Relaxed surfaces of CdTa3S6 (P6322)

Miller indices refer to the conventional cell with roughly a = 5.8 Å, c = 13.6 Å. A slab's termination, or an adsorbate's site, needn't be the most stable one. Unless it was free, the lattice is the bulk crystal's, which may come from another functional.

A (0001) slab with H added as an adsorbate (Cd8HS48Ta24), relaxed in r2SCAN with the first 42 atoms held:
81
Lattice="5.8148 10.0716 0 -5.8148 10.0716 0 0 0 28.3649" pbc="T T F"
Cd -2.911 8.392 5.943
Cd 2.904 8.392 5.943
S -0.965 1.673 7.99
S -0.971 5.039 7.988
S -3.864 6.732 8.002
S 1.951 6.732 8.002
S -0.991 8.397 8.008
S 4.824 8.397 8.008
S -3.869 10.05 8.004
S 1.945 10.05 8.004
S -0.965 11.745 7.99
S -3.865 13.431 7.986
S 1.95 13.431 7.986
S -0.971 15.11 7.988
Ta 0.011 3.359 9.511
Ta -2.904 5.041 9.521
Ta 2.911 5.041 9.521
Ta -0.004 6.714 9.503
Ta -0.003 10.069 9.53
Ta 5.812 10.069 9.53
Ta -2.903 11.748 9.495
Ta 2.912 11.748 9.495
Ta 0.011 13.43 9.511
Ta -0.004 16.786 9.503
Ta -2.915 8.392 9.58
Ta 2.9 8.392 9.58
S -0.947 1.685 11.075
S 1.934 3.373 11.071
S -0.975 5.016 11.075
S -3.866 6.703 11.101
S 1.949 6.703 11.101
S -0.973 8.408 11.104
S 4.842 8.408 11.104
S -3.892 10.066 11.102
S 1.923 10.066 11.102
S -0.947 11.756 11.075
S 1.934 13.445 11.071
S -0.975 15.088 11.075
Cd -0.012 6.714 12.937
Cd -2.895 11.75 12.927
Cd 2.92 11.75 12.927
Cd -0.012 16.786 12.937
S -1.929 13.454 14.732
S 0.955 1.675 14.8
S -1.922 3.373 14.794
S 0.983 5.019 14.798
S -1.971 6.719 14.761
S 3.849 6.716 14.781
S -4.838 8.416 14.785
S 0.979 8.406 14.779
S 3.89 10.043 14.762
S -1.936 10.052 14.776
S 0.961 11.744 14.752
S 0.99 15.096 14.755
Ta 0.009 3.356 16.329
Ta -2.898 5.06 16.326
Ta -2.906 8.378 16.338
Ta 2.91 8.409 16.338
Ta -0.002 10.074 16.324
Ta 5.785 10.064 16.334
Ta 2.919 11.719 16.348
Ta -2.874 11.771 16.348
Ta -0.012 13.428 16.273
Ta -2.879 15.086 16.327
Ta -0.034 6.725 16.35
Ta -0.003 16.785 16.354
S 0.959 11.767 17.84
S 0.964 15.083 17.843
S 0.995 5.073 17.871
S -1.944 6.717 17.881
S 3.873 6.712 17.858
S 0.962 8.393 17.855
S -1.934 10.073 17.855
S 3.874 10.065 17.884
S -4.819 11.712 17.873
S -1.902 13.432 17.87
S 3.838 13.43 17.87
S 0.966 18.467 17.861
Cd 0.006 3.36 19.654
Cd 0.057 13.422 19.944
H 0.014 3.356 21.321
